Relaxed point defects in K2GaAlTeSe3 (Cmmm)

Each is one defect in a periodic cell, named by the atoms that it adds and removes. Nearby atoms may have rearranged, and its site needn't be the most stable one. Unless it was free, the lattice is the bulk crystal's, which may come from another functional.

Ga in place of one Te atom (Al6Ga7K12Se18Te5, charge +2, atomic moments summing to 0.7 μB), relaxed in r2SCAN:
48
Lattice="5.81 5.8483 6.594 -5.81 5.8483 6.594 0 -11.6966 6.594" pbc="T T T"
Ga -1.372 0.22 2.567
Se -0.038 -1.75 3.233
Se -0.043 2.026 3.461
Al 0.115 -5.838 4.946
Ga 0.189 0.096 4.939
K 2.954 2.833 4.901
K -2.887 3.173 4.954
Se 0.091 -7.676 6.57
Se 0.132 -4.031 6.576
Te -1.846 0.014 6.568
Te 2.131 -0.044 6.599
Se 0.074 4.102 6.625
Te 3.894 5.826 6.602
Ga -5.107 4.721 7.162
Al 0.14 -5.848 8.159
K 2.937 -2.983 8.218
K -2.734 -2.878 8.243
Al 0.109 5.932 8.197
Ga 0.115 -0.034 8.31
K -2.585 2.843 8.335
K 2.867 2.855 8.288
Se 0.107 -1.908 9.845
Se 1.978 -5.897 9.891
Se -1.579 -5.808 9.876
Se -3.911 0.005 9.886
Se 4.118 0.03 9.912
Se 0.125 1.839 9.868
Se -1.642 5.866 9.882
Se 1.877 6.016 9.935
K -2.961 -3.067 11.437
Ga 0.081 -0.047 11.396
K 2.994 -2.783 11.458
K -2.745 2.913 11.501
K 2.983 2.948 11.493
Al 0.161 -5.828 11.563
Al 0.054 5.932 11.62
Se 0.069 -4.002 13.145
Te -1.923 -0.095 13.061
Te 2.073 0.08 13.114
Se 0.105 4.131 13.194
Se 0.056 7.755 13.271
Ga 0.072 -0.012 14.718
K -2.92 -3.064 14.805
K 2.943 -2.706 14.835
Al 0.092 5.874 14.89
Se -0.066 -1.903 16.309
Se -0.078 1.873 16.294
Ga -1.117 -0.007 17.321

Ga in place of one Te atom (Al6Ga7K12Se18Te5, charge -2, atomic moments summing to 0.5 μB), relaxed in r2SCAN:
48
Lattice="5.81 5.8483 6.594 -5.81 5.8483 6.594 0 -11.6966 6.594" pbc="T T T"
Ga 0.405 0.035 1.572
Se -0.008 -1.882 3.361
Se -0.005 1.928 3.356
Ga -0.007 0.029 4.796
Al -0.026 -5.844 4.949
K -2.906 2.991 4.879
K 2.913 3.043 4.895
Se -0.016 -7.657 6.567
Se -0.032 -4.04 6.592
Te -1.989 0.014 6.579
Te 1.952 0.049 6.607
Se 0.056 4.017 6.593
Ga -3.416 5.845 6.596
Al -0.035 -5.86 8.219
Al -0.083 5.857 8.186
K -2.989 -2.927 8.261
K 2.9 -2.937 8.279
Ga -0.023 0.015 8.305
K -2.977 2.965 8.27
K 2.987 3.069 8.255
Se -1.825 -5.856 9.852
Se 1.725 -5.838 9.875
Se -0.026 -1.863 9.864
Se -4.056 0.002 9.878
Se 4 -0.005 9.881
Se -0.025 1.862 9.896
Se -1.831 5.848 9.901
Se 1.717 5.842 9.878
K -2.976 -3.001 11.488
K 2.996 -3.036 11.501
Ga -0.018 -0.015 11.456
K -2.979 2.95 11.496
K 2.913 2.911 11.475
Al -0.04 5.857 11.537
Al -0.071 -5.858 11.562
Te 3.977 -5.845 13.175
Se 0.06 -4.017 13.152
Te -1.994 -0.021 13.165
Te 1.953 -0.05 13.162
Se -0.043 4.037 13.165
Se -0.013 7.652 13.192
Al -0.032 5.838 14.81
K 2.899 -3.063 14.864
K -2.902 -2.97 14.88
Ga -0.019 -0.03 14.96
Se -0.005 -1.921 16.409
Se -0.012 1.889 16.387
Ga 0.41 -0.014 18.188

Ga in place of one K atom (Al6Ga7K11Se18Te6, charge +2), relaxed in r2SCAN:
48
Lattice="5.81 5.8483 6.594 -5.81 5.8483 6.594 0 -11.6966 6.594" pbc="T T T"
Ga -0.323 -0.092 1.781
Se 0.016 -1.925 3.265
Se -0.412 1.839 3.324
K 3.367 2.748 4.522
Al 0.077 -5.718 4.845
Ga 0.07 -0.193 4.939
K -2.975 3.021 5.021
Te 2.076 0.004 6.508
Se -0.363 -7.656 6.571
Se 0.078 -4.03 6.579
Te -1.892 -0.002 6.59
Se -0.048 3.844 6.578
Al -0.242 -5.793 8.155
K 3.029 -2.87 8.239
K 2.932 2.878 8.153
Al 0.089 5.701 8.182
Ga 0.984 -8.717 8.295
K -2.872 -2.831 8.345
Ga 0.113 0.029 8.304
K -2.858 2.915 8.328
Se 1.655 -6.588 9.547
Se 4.104 0.029 9.848
Se 1.889 5.791 9.834
Se -1.816 -5.762 9.946
Se 0.118 -1.828 9.868
Se -3.914 0.031 9.913
Se 0.103 1.868 9.872
Se -1.64 5.703 9.878
Al -0.013 -6.13 11.516
K 2.817 -2.854 11.469
Ga 0.082 0.036 11.483
K -2.646 2.885 11.52
K 2.922 2.921 11.469
Al 0.14 5.775 11.535
K -2.513 -2.863 11.641
Te 3.787 -5.899 13.049
Se 0.172 -4.269 13.03
Te 2.055 0.072 13.221
Se 0.122 4.009 13.214
Se 0.117 7.628 13.163
Te -1.836 -0.02 13.292
Te -3.911 -5.157 13.672
Al 0.114 5.839 14.808
K 2.584 -2.993 14.877
Ga 0.134 0.155 15.003
Se 0.064 2.088 16.526
Se 0.274 -1.574 16.703
Ga 0.087 0.339 18.157

Ga in place of one K atom (Al6Ga7K11Se18Te6, charge +1, atomic moments summing to 0.6 μB), relaxed in r2SCAN:
48
Lattice="5.81 5.8483 6.594 -5.81 5.8483 6.594 0 -11.6966 6.594" pbc="T T T"
Ga -0.177 -0.054 1.732
Se 0.001 -1.879 3.286
Se -0.186 1.884 3.265
K 3.212 2.798 4.562
Al 0.046 -5.77 4.903
Ga 0.065 -0.073 4.891
K -2.92 3.041 4.972
Te 2.046 0.001 6.544
Se -0.216 -7.646 6.627
Se 0.03 -4.025 6.589
Te -1.915 0.027 6.57
Se -0.023 3.951 6.585
Ga 1.477 -8.669 8.225
Al -0.15 -5.77 8.238
K 2.903 2.908 8.177
Al 0.047 5.779 8.217
K -2.903 -2.861 8.336
K 2.982 -2.928 8.261
Ga 0.068 0.014 8.305
K -2.876 2.937 8.302
Se 1.722 -6.157 9.744
Se -1.83 -5.781 9.948
Se 0.065 -1.853 9.866
Se -3.958 0.018 9.921
Se 4.076 -0.001 9.876
Se 0.054 1.848 9.889
Se -1.701 5.735 9.9
Se 1.857 5.825 9.865
Al 0.006 -5.969 11.548
K 2.849 -2.929 11.473
Ga 0.041 -0.003 11.477
K -2.745 2.893 11.513
K 2.908 2.926 11.477
Al 0.09 5.802 11.544
K -2.641 -2.912 11.648
Te 3.818 -5.903 13.08
Se 0.113 -4.148 13.131
Te 2.034 0.024 13.191
Se 0.079 4.02 13.211
Se 0.081 7.636 13.181
Te -1.902 -0.044 13.265
Te -3.861 -5.534 13.419
Al 0.071 5.84 14.823
K 2.735 -3.002 14.871
Ga 0.091 0.054 14.959
Se 0.052 1.954 16.509
Se 0.19 -1.748 16.576
Ga 0.089 0.131 18.087

Ga in place of one Al atom (Al5Ga7K12Se18Te6, charge -2), relaxed in r2SCAN:
48
Lattice="5.81 5.8483 6.594 -5.81 5.8483 6.594 0 -11.6966 6.594" pbc="T T T"
Ga 0.01 0.094 1.719
Se 0.004 -1.808 3.274
Se -0.01 1.92 3.407
Al 0.013 -5.899 4.831
Ga 0.003 -0.003 4.878
K -2.923 2.953 4.943
K 2.904 2.964 4.93
Se 0.02 -7.918 6.051
Se 0.021 -3.999 6.278
Te -1.965 -0.016 6.617
Te 1.977 -0.006 6.613
Se 0.004 4.05 6.76
Ga -0.093 -6.064 8.262
K -2.682 -3.101 8.281
K 2.64 -3.139 8.271
Ga 0.008 0.013 8.329
K -2.937 2.96 8.282
K 2.945 2.982 8.279
Al 0.007 5.899 8.31
Se -3.991 0.004 9.75
Se 4.013 -0.007 9.752
Se 0.013 -1.851 9.898
Se 0.018 1.866 9.907
Se -1.794 5.873 9.945
Se 1.806 5.872 9.947
Se 1.877 -5.832 10.251
Se -1.984 -5.832 10.356
K -2.899 -2.904 11.473
K 2.946 -2.923 11.452
Ga 0.028 0.004 11.471
K -2.95 2.919 11.485
K 2.992 2.884 11.482
Al 0.006 5.848 11.564
Al -0.02 -5.817 11.697
Se 0.008 4.008 13.135
Te -3.812 -5.782 13.211
Te 3.838 -5.796 13.192
Te -1.965 -0.016 13.156
Te 2.02 -0.033 13.16
Se 0.005 7.669 13.172
Se 0.018 -3.98 13.337
Al 0.008 5.818 14.761
K -3.133 -2.765 14.875
K 3.117 -2.808 14.88
Ga 0.024 -0.03 14.899
Se 0.019 1.854 16.385
Se 0 -1.849 16.507
Ga 0.022 0.067 18.056

Al in place of one Se atom (Al7Ga6K12Se17Te6, charge +1), loosely relaxed in r2SCAN:
48
Lattice="5.81 5.8483 6.594 -5.81 5.8483 6.594 0 -11.6966 6.594" pbc="T T T"
Ga -0.001 0.047 1.759
Se 0.003 -1.863 3.266
Se 0 1.898 3.331
Al 0.034 -5.865 4.511
Ga 0.001 -0.012 4.85
K -2.861 2.923 4.966
K 2.845 2.921 4.978
Al 0.202 -7.223 6.588
Se -0.006 -4.394 6.596
Te -1.976 -0.055 6.55
Te 1.958 -0.034 6.58
Se -0.005 4.003 6.689
K -2.993 -2.954 8.226
K 2.932 -2.962 8.229
K -2.93 2.968 8.243
Ga -0.022 -0.025 8.287
K 2.925 2.973 8.261
Al -0.005 5.812 8.304
Al 0.025 -5.854 8.656
Se -3.957 0.083 9.612
Se 3.984 0.038 9.659
Se -0.013 -1.932 9.831
Se -0.026 1.777 9.922
Se -1.817 5.806 9.9
Se 1.805 5.813 9.903
Se -1.823 -5.847 10.112
Se 1.843 -5.784 10.152
K -2.756 -2.987 11.422
K 2.82 -2.912 11.447
Ga -0.04 -0.114 11.432
K -2.899 2.904 11.461
K 2.894 2.851 11.463
Al -0.007 5.839 11.497
Al 0.001 -5.842 11.747
Se -0.014 4.016 13.099
Se -0.011 7.701 13.054
Te -3.868 -5.76 13.201
Te 3.854 -5.758 13.218
Te -2.056 -0.13 13.189
Te 1.934 -0.107 13.199
Se -0.004 -4.026 13.325
Al -0.003 5.885 14.623
Ga -0.049 -0.092 14.946
K -2.771 -3.019 15.013
K 2.767 -2.999 14.994
Se -0.031 1.838 16.426
Se -0.018 -1.881 16.561
Ga -0.016 0.034 18.066

Al in place of one Se atom (Al7Ga6K12Se17Te6, charge +3), relaxed in r2SCAN:
48
Lattice="5.81 5.8483 6.594 -5.81 5.8483 6.594 0 -11.6966 6.594" pbc="T T T"
Ga -0.015 0.644 1.783
Se 0.001 -1.415 3.159
Al 0.008 -5.691 4.863
K 3.157 2.841 5.014
K -3.168 2.852 5.013
Ga 0.008 -0.43 5.239
Se 0.017 -7.715 6.494
Se 0.012 -3.973 6.615
Te -2.01 0.007 6.678
Te 2.014 -0.002 6.695
Se -0.01 3.737 6.651
Al 0.015 -5.833 8.029
Al -0.009 5.651 8.196
K -2.998 -2.857 8.296
K 3.006 -2.877 8.302
K -3.012 3.01 8.333
K 3.012 3.037 8.323
Ga -0.003 0.02 8.43
Al -0.009 -8.42 8.921
Se -1.676 -6.564 9.718
Se 1.677 -6.589 9.743
Se 0.002 -1.877 9.937
Se -4.011 0.077 9.899
Se 4.023 0.084 9.901
Se -1.776 5.813 9.876
Se 1.764 5.814 9.873
Se 0.002 1.862 9.957
K -2.906 -2.816 11.505
K 2.937 -2.774 11.506
Ga 0.002 0.001 11.525
K -2.741 2.947 11.523
K 2.757 2.93 11.517
Al -0.007 -6.278 11.573
Al -0.003 5.826 11.558
Se -0.01 -4.343 12.937
Te 3.831 -5.646 13.24
Se 0 4.034 13.214
Se -0.001 7.651 13.203
Te -3.849 -5.664 13.265
Te -1.976 0.01 13.259
Te 1.981 0.014 13.26
K 2.222 -3.064 14.814
K -2.248 -3.049 14.81
Al 0.003 5.854 14.826
Ga 0.002 0.095 14.987
Se 0.008 1.988 16.505
Se 0.001 -1.703 16.642
Ga 0.002 0.198 18.146

Al in place of one Se atom (Al7Ga6K12Se17Te6, charge -1), relaxed in r2SCAN:
48
Lattice="5.81 5.8483 6.594 -5.81 5.8483 6.594 0 -11.6966 6.594" pbc="T T T"
Ga -0.019 0.145 1.824
Se 0.015 -1.917 3.289
Al -0.068 2.201 3.317
Ga 0.101 0.138 4.788
Al 0.006 -5.89 4.961
K -3.065 2.939 4.961
K 3.01 2.875 4.966
Se -0.008 -7.722 6.574
Se 0.007 -4.107 6.628
Te -1.964 -0.002 6.611
Se -0.009 4.012 6.622
Te 2.047 -0.04 6.697
Al -0.015 -5.941 8.235
Al 0.002 5.84 8.217
K 2.862 -2.972 8.291
K -2.872 -2.901 8.273
Ga 0.008 0.019 8.296
K -2.975 2.901 8.301
K 2.98 2.933 8.309
Se 1.782 -5.895 9.872
Se -1.807 -5.841 9.873
Se -0.003 -1.845 9.899
Se 4.031 -0.058 9.899
Se -4.021 -0.042 9.895
Se 0.01 1.889 9.888
Se -1.782 5.871 9.893
Se 1.794 5.884 9.887
Ga 0.013 0.029 11.433
Al -0.013 -5.937 11.52
K -2.92 -2.959 11.476
K 2.926 -2.944 11.481
K 3.041 2.939 11.498
K -3.004 2.955 11.501
Al 0.009 5.839 11.556
Te 3.802 -5.89 13.128
Se -0.001 -4.081 13.138
Te -3.817 -5.857 13.16
Te -1.965 0.01 13.162
Te 1.979 0.021 13.176
Se 0.014 4.019 13.168
Se 0.004 7.631 13.2
K -2.75 -2.92 14.812
K 2.745 -2.942 14.802
Al 0.001 5.809 14.832
Ga 0.003 0.021 14.907
Se -0.003 -1.844 16.469
Se -0.001 1.866 16.478
Ga 0 0.014 18.093

Al in place of one Se atom (Al7Ga6K12Se17Te6, charge -3), relaxed in r2SCAN:
48
Lattice="5.81 5.8483 6.594 -5.81 5.8483 6.594 0 -11.6966 6.594" pbc="T T T"
Ga -0.151 0.039 1.778
Se -0.314 -1.912 3.249
Se -0.319 1.906 3.325
Ga -0.142 -0.043 4.799
K 3.106 3.089 4.898
Al -0.054 -5.875 4.959
K -3.02 3.09 4.977
Te 2.324 -0.16 5.596
Se 0.138 3.855 6.4
Se -0.048 -7.663 6.601
Se -0.043 -4.046 6.575
Te -1.854 -0.032 6.698
Te -3.509 6.008 7.521
K 2.886 -2.68 8.142
Al -0.051 -5.835 8.217
K 2.785 2.771 8.21
K -2.864 -2.883 8.332
Ga 0.535 -0.024 8.28
K -2.655 2.76 8.278
Al -0.05 5.497 8.266
Se 1.749 -5.738 9.841
Se -1.803 -5.905 9.887
Se -4.06 -0.115 9.935
Se 3.998 0.051 9.89
Se 1.775 5.842 9.883
Al -2.052 5.875 9.868
Se -0.019 -2.003 10.051
Se -0.032 1.929 10.079
K 2.927 -2.934 11.443
Ga 0.012 -0.047 11.424
K -3.053 2.562 11.394
Al 0.013 -5.913 11.539
K 2.7 3.079 11.539
Al -0.055 6.2 11.506
K -2.945 -3.195 11.618
Te 3.943 -5.811 13.065
Se -0.052 4.247 13.129
Se -0.052 -4.244 13.247
Te -1.966 -0.009 13.174
Te 1.988 -0.002 13.193
Se 0.142 7.84 13.375
K 2.685 -3.096 14.837
Al 0.01 5.915 14.834
Ga 0 0.042 14.942
K -3.032 -2.561 14.952
Se -0.047 -1.926 16.313
Se -0.018 2.001 16.315
Ga 0.501 0.021 18.082

Al in place of one Se atom (Al7Ga6K12Se17Te6, charge +2, atomic moments summing to 0.4 μB), loosely relaxed in r2SCAN:
48
Lattice="5.81 5.8483 6.594 -5.81 5.8483 6.594 0 -11.6966 6.594" pbc="T T T"
Ga 0.266 0.487 1.777
Se 0.114 -1.608 3.159
Al -0.005 -5.766 4.899
K -3.033 2.879 4.899
K 3.151 2.935 5.022
Ga 0.063 -0.523 5.191
Se -0.194 -7.714 6.588
Se 0 -4.034 6.605
Te -1.957 -0.025 6.618
Se -0.043 3.857 6.61
Te 2.034 0.024 6.664
Al -0.247 -5.838 8.15
Al 0.025 5.714 8.208
K -2.983 -2.873 8.305
K 2.962 -2.895 8.287
K -2.913 2.953 8.279
K 3.02 3.042 8.323
Ga 0.021 0.024 8.401
Al -0.007 -8.684 8.996
Se 1.48 -6.647 9.755
Se -1.916 -5.768 9.883
Se 0.003 -1.859 9.918
Se -4.013 0.031 9.913
Se 4.018 0.049 9.894
Se 0.003 1.872 9.93
Se -1.757 5.835 9.885
Se 1.797 5.81 9.885
K -2.93 -2.851 11.491
K 2.886 -2.87 11.52
Ga -0.018 0.006 11.506
K -2.771 2.933 11.494
K 2.788 2.897 11.518
Al -0.169 -6.088 11.557
Al 0.021 5.832 11.555
Te -3.708 -5.806 13.123
Se 0.083 -4.23 13.05
Te -2.002 0.001 13.235
Te 1.945 0.03 13.236
Se 0.001 4.036 13.205
Se 0.049 7.645 13.204
Te 3.965 -5.682 13.326
K -2.356 -3.069 14.798
K 2.396 -2.958 14.85
Al 0.01 5.844 14.833
Ga -0.027 0.09 14.973
Se -0.042 1.963 16.511
Se -0.022 -1.734 16.59
Ga 0.039 0.148 18.134

Al in place of one Se atom (Al7Ga6K12Se17Te6, charge -2, atomic moments summing to 0.4 μB), relaxed in r2SCAN:
48
Lattice="5.81 5.8483 6.594 -5.81 5.8483 6.594 0 -11.6966 6.594" pbc="T T T"
Ga -0.003 0.277 1.849
Se 0.006 -1.85 3.275
Al -0.002 2.359 3.29
Ga 0.026 0.279 4.737
K 2.969 2.849 4.938
K -2.977 2.874 4.935
Al 0.002 -5.887 4.966
Se -0.006 -7.705 6.583
Se 0.006 -4.099 6.624
Se -0.003 3.995 6.6
Te -2.001 -0.021 6.672
Te 2.026 -0.022 6.695
Al 0 5.793 8.229
Al -0.003 -5.927 8.254
K -2.887 -2.911 8.29
K 2.875 -2.944 8.286
Ga 0.004 0.014 8.294
K -3.019 2.914 8.286
K 3.022 2.939 8.289
Se -1.804 -5.787 9.868
Se 1.799 -5.782 9.867
Se 0.004 -1.846 9.916
Se -4.028 -0.043 9.903
Se 4.03 -0.05 9.903
Se 0.01 1.888 9.896
Se -1.782 5.803 9.895
Se 1.786 5.809 9.895
Ga 0.013 0.033 11.439
Al -0.001 -5.941 11.507
K -2.906 -2.976 11.5
K 2.915 -2.951 11.497
K -3.057 2.975 11.493
K 3.086 2.955 11.496
Al 0.003 5.786 11.548
Te -3.801 -5.898 13.112
Te 3.797 -5.904 13.1
Se 0.001 -4.11 13.167
Te -1.967 0.005 13.169
Te 1.979 0.008 13.185
Se 0.002 3.986 13.19
Se 0.004 7.595 13.178
K -2.815 -2.972 14.834
K 2.803 -3.007 14.83
Al -0.001 5.8 14.829
Ga 0.001 0.001 14.915
Se 0.001 -1.874 16.454
Se 0 1.848 16.479
Ga 0.002 -0.024 18.092

Al in place of one Se atom (Al7Ga6K12Se17Te6, charge -4, atomic moments summing to 0.3 μB), relaxed in r2SCAN:
48
Lattice="5.81 5.8483 6.594 -5.81 5.8483 6.594 0 -11.6966 6.594" pbc="T T T"
Ga -0.191 -0.002 1.777
Se -0.389 -1.921 3.291
Se -0.397 1.908 3.289
Ga -0.194 -0.008 4.81
K 3.204 3.1 4.879
Al -0.039 -5.858 4.98
K -3.065 3.082 4.989
Te 2.275 0.002 5.552
Se 0.165 3.943 6.363
Se -0.051 -7.666 6.592
Se -0.052 -4.026 6.58
Te -1.91 -0.054 6.716
Te -3.533 5.864 7.632
K 2.873 -2.591 8.121
Al -0.036 -5.834 8.191
K 2.73 2.782 8.192
Al -0.043 5.707 8.175
Ga 0.49 -0.013 8.276
K -2.578 2.742 8.288
K -2.911 -2.899 8.354
Se 1.797 -5.752 9.756
Se -1.78 -5.903 9.858
Se 4.024 0.053 9.909
Al -1.929 5.808 9.883
Se 1.78 5.842 9.881
Se -0.079 -2.005 10.05
Se -4.019 -0.081 10.009
Se -0.045 1.954 10.129
K 2.905 -2.923 11.421
Ga -0.03 -0.051 11.422
K -3.034 2.685 11.412
Al 0.075 -5.883 11.467
K 2.702 3.056 11.539
K -2.947 -3.278 11.645
Al -0.043 5.986 11.588
Te 3.919 -5.796 13.043
Se 0.062 -4.133 13.07
Te -2.003 -0.003 13.179
Te 1.959 -0.006 13.194
Se 0.056 4.139 13.296
Se 0.16 7.763 13.393
K 2.692 -3.089 14.83
K -3.016 -2.669 14.942
Ga -0.038 0.045 14.946
Al 0.069 5.897 14.891
Se -0.049 -1.957 16.253
Se -0.073 2 16.319
Ga 0.498 0.01 18.086

Al in place of one Te atom (Al7Ga6K12Se18Te5, charge +1), relaxed in r2SCAN:
48
Lattice="5.81 5.8483 6.594 -5.81 5.8483 6.594 0 -11.6966 6.594" pbc="T T T"
Ga 0.164 0.008 2.046
Se 0.021 -1.878 3.483
Se 0.02 1.909 3.463
Al 0.037 -5.862 4.935
K -2.926 2.823 4.853
K 2.968 2.957 4.937
Ga 0.035 0.024 5.031
Se 0.052 -7.712 6.566
Se 0.014 -4.089 6.603
Se -0.121 4.061 6.607
Al -4.338 5.827 6.582
Te -1.982 -0.013 6.656
Te 2.031 0.055 6.682
Al -0.002 -5.895 8.224
K -2.841 -2.987 8.219
Al -0.077 5.873 8.234
K 2.826 -2.969 8.252
K 2.974 3.001 8.314
Ga 0.018 0.013 8.351
K -2.886 2.855 8.369
Se -1.832 -5.912 9.844
Se 1.757 5.872 9.833
Se 1.753 -5.87 9.92
Se 0.019 -1.883 9.868
Se -3.988 0 9.878
Se 4.062 -0.004 9.877
Se 0.022 1.887 9.89
Se -1.83 5.909 9.911
K 2.986 -2.967 11.441
K -2.881 -2.883 11.394
Ga 0.019 -0.009 11.406
Al -0.075 -5.873 11.521
K 2.857 2.934 11.503
K -2.815 3.023 11.54
Al 0.006 5.897 11.529
Se -0.121 -4.061 13.148
Te -1.99 0.01 13.091
Te 2.019 -0.05 13.092
Se 0.018 4.093 13.15
Te 4.21 -5.844 13.178
Se 0.062 7.713 13.189
Ga 0.011 -0.019 14.731
K 2.95 -2.968 14.82
Al 0.036 5.862 14.821
K -2.931 -2.822 14.899
Se 0.001 -1.91 16.292
Se 0.008 1.881 16.281
Ga 0.162 -0.01 17.712

Al in place of one Te atom (Al7Ga6K12Se18Te5, charge +3), loosely relaxed in r2SCAN:
48
Lattice="5.81 5.8483 6.594 -5.81 5.8483 6.594 0 -11.6966 6.594" pbc="T T T"
Ga -0.52 -0.013 2.145
Se -0.105 -1.889 3.449
Se -0.104 1.868 3.46
K -3.13 2.391 4.81
Al -0.024 -5.739 4.903
K 3.214 2.915 4.857
Ga -0.021 -0.027 5.08
Se -0.676 4.12 6.407
Se 0.041 -7.591 6.553
Se 0.032 -3.956 6.583
Te -1.991 -0.062 6.742
Te 1.987 0.064 6.662
Al 0.148 -5.777 8.103
K -2.834 -2.967 8.266
K 2.882 -2.838 8.279
K -3.177 2.871 8.31
K 2.95 2.879 8.303
Al -0.344 5.788 8.252
Ga 0.026 -0.012 8.433
Se 1.567 5.724 9.658
Se -1.815 -5.855 9.803
Se -4.063 0.133 9.848
Se 1.859 -5.833 9.89
Se 3.999 0.019 9.868
Se -0.036 1.872 9.94
Se -2.031 5.822 9.906
Se 0.043 -1.87 9.996
Al 0.054 -5.849 11.344
K 3.188 -2.84 11.421
K -2.952 -2.393 11.4
Ga 0.027 0.027 11.533
K 2.766 2.931 11.527
Al -0.133 5.751 11.508
K -2.838 2.874 11.556
Al -2.493 -5.872 12.231
Te 4.277 -5.832 13.049
Se -0.666 -4.182 13.053
Se -0.037 7.596 13.108
Te 2.06 -0.031 13.171
Se -0.035 4.004 13.168
Te -1.85 0.051 13.398
K 2.995 -2.903 14.814
Al -0.032 5.823 14.794
K -3.217 -2.931 14.861
Ga 0.202 0.032 15.004
Se 0.277 -1.835 16.564
Se 0.306 1.85 16.618
Ga 0.705 -0.009 18.134

Al in place of one Te atom (Al7Ga6K12Se18Te5, charge -1), relaxed in r2SCAN:
48
Lattice="5.81 5.8483 6.594 -5.81 5.8483 6.594 0 -11.6966 6.594" pbc="T T T"
Ga 0.395 0.4 1.727
Se 0.102 -1.692 3.258
Se -0.003 2.073 3.504
Al -0.014 -5.862 4.945
Ga 0.064 0.073 4.86
K -2.944 2.761 4.866
K 3.036 3.066 4.94
Se -0.023 -7.668 6.581
Se -0.028 -4.061 6.592
Te -1.929 -0.077 6.585
Te 2.02 0.078 6.634
Se 0.082 3.961 6.609
Al -3.792 5.448 6.602
Al -0.046 -5.872 8.231
K -2.911 -2.957 8.245
K 2.829 -2.943 8.242
Al -0.088 5.755 8.232
Ga 0.033 -0.006 8.319
K -2.846 2.75 8.317
K 3.093 3.093 8.263
Se -1.854 -5.925 9.855
Se 1.718 -5.832 9.901
Se -0.01 -1.883 9.876
Se -4.043 -0.033 9.881
Se 4.021 0.001 9.873
Se 0.017 1.852 9.892
Se -1.84 5.809 9.913
Se 1.725 5.813 9.86
Ga -0.014 -0.02 11.44
Al -0.089 -5.963 11.537
K -3.044 -2.963 11.47
K 2.986 -2.985 11.466
K 2.949 2.89 11.455
K -2.989 2.98 11.491
Al -0.032 5.816 11.54
Te -2.01 -0.016 13.128
Te 1.956 -0.049 13.148
Te 4.108 -5.766 13.182
Se -0.256 -4.161 13.168
Se -0.022 4.001 13.155
Se 0.028 7.618 13.182
Al -0.011 5.8 14.8
K 2.798 -3.014 14.863
K -2.937 -2.883 14.927
Ga -0.04 0.03 14.884
Se -0.059 2.02 16.254
Se 0.018 -1.754 16.466
Ga 0.383 0.294 18.011

Al in place of one Te atom (Al7Ga6K12Se18Te5, charge -3), relaxed in r2SCAN:
48
Lattice="5.81 5.8483 6.594 -5.81 5.8483 6.594 0 -11.6966 6.594" pbc="T T T"
Ga 0.577 0.029 1.467
Se 0.01 -1.882 3.371
Se 0.008 1.942 3.374
Ga -0.002 0.039 4.773
K -2.94 2.911 4.879
K 2.933 3.083 4.885
Al -0.052 -5.832 4.951
Se -0.044 -7.629 6.567
Se -0.045 -4.023 6.587
Te -1.986 -0.016 6.582
Te 1.957 0.056 6.612
Se 0.135 3.99 6.595
Al -3.245 5.846 6.59
Al -0.185 5.856 8.134
Al -0.073 -5.844 8.226
K 3.018 3.103 8.246
K 2.89 -2.952 8.292
K -3.012 -2.935 8.267
Ga -0.019 0.008 8.301
K -3.001 2.916 8.276
Se -1.879 -5.852 9.836
Se 1.652 5.825 9.848
Se 1.656 -5.82 9.903
Se -0.032 -1.863 9.866
Se -4.083 0.002 9.876
Se 3.978 -0.004 9.878
Se -0.027 1.858 9.893
Se -1.878 5.839 9.917
K 3.015 -3.073 11.515
K -3.024 -2.951 11.484
Ga -0.023 -0.014 11.458
K 2.914 2.919 11.463
K -2.994 2.96 11.495
Al -0.073 5.84 11.529
Al -0.18 -5.854 11.614
Te 4.07 -5.843 13.178
Se 0.143 -3.986 13.151
Te -2 0 13.16
Te 1.943 -0.047 13.159
Se -0.053 4.017 13.164
Se -0.037 7.626 13.191
Al -0.056 5.822 14.803
K 2.922 -3.09 14.878
K -2.939 -2.915 14.886
Ga -0.027 -0.013 14.986
Se 0.006 -1.914 16.395
Se -0.016 1.912 16.372
Ga 0.579 -0.054 18.296

Al in place of one Te atom (Al7Ga6K12Se18Te5, charge +2, atomic moments summing to 0.5 μB), loosely relaxed in r2SCAN:
48
Lattice="5.81 5.8483 6.594 -5.81 5.8483 6.594 0 -11.6966 6.594" pbc="T T T"
Ga 0.534 0.036 1.776
Se 0.26 -1.832 3.299
Se 0.185 1.888 3.33
K -3.093 2.526 4.734
Al -0.013 -5.779 4.949
Ga 0.178 0.01 4.886
K 3.155 2.988 4.961
Te -1.896 -0.117 6.464
Se 0.05 -7.596 6.604
Se -0.022 -3.976 6.579
Se -0.923 4.171 6.555
Te 2.032 0.137 6.706
Al -0.072 -5.765 8.199
K -2.862 -2.931 8.195
K 2.733 -2.876 8.284
Ga -0.019 -0.008 8.318
K -3.027 2.547 8.345
K 3.289 3 8.346
Al -0.387 5.81 8.363
Se -2.007 -5.871 9.701
Se 1.573 5.726 9.686
Se -0.061 -1.867 9.889
Se -4.05 0 9.89
Se 4.018 0.002 9.882
Se -0.057 1.869 9.854
Se 1.564 -5.727 10.082
Se -1.998 5.87 10.073
Al -0.387 -5.816 11.41
K 3.277 -2.966 11.414
K -3.042 -2.584 11.401
Ga -0.023 0.009 11.423
K 2.732 2.85 11.473
K -2.841 2.961 11.556
Al -0.063 5.763 11.568
Te 2.013 -0.134 13.06
Al -2.999 -5.855 13.162
Te 4.426 -5.841 13.172
Se -0.944 -4.177 13.216
Se -0.012 3.98 13.195
Se 0.065 7.594 13.163
Te -1.916 0.115 13.26
K 3.137 -2.999 14.798
Al -0.008 5.784 14.825
Ga 0.142 -0.01 14.859
K -3.083 -2.508 15.026
Se 0.17 -1.893 16.414
Se 0.226 1.827 16.449
Ga 0.526 -0.04 17.967
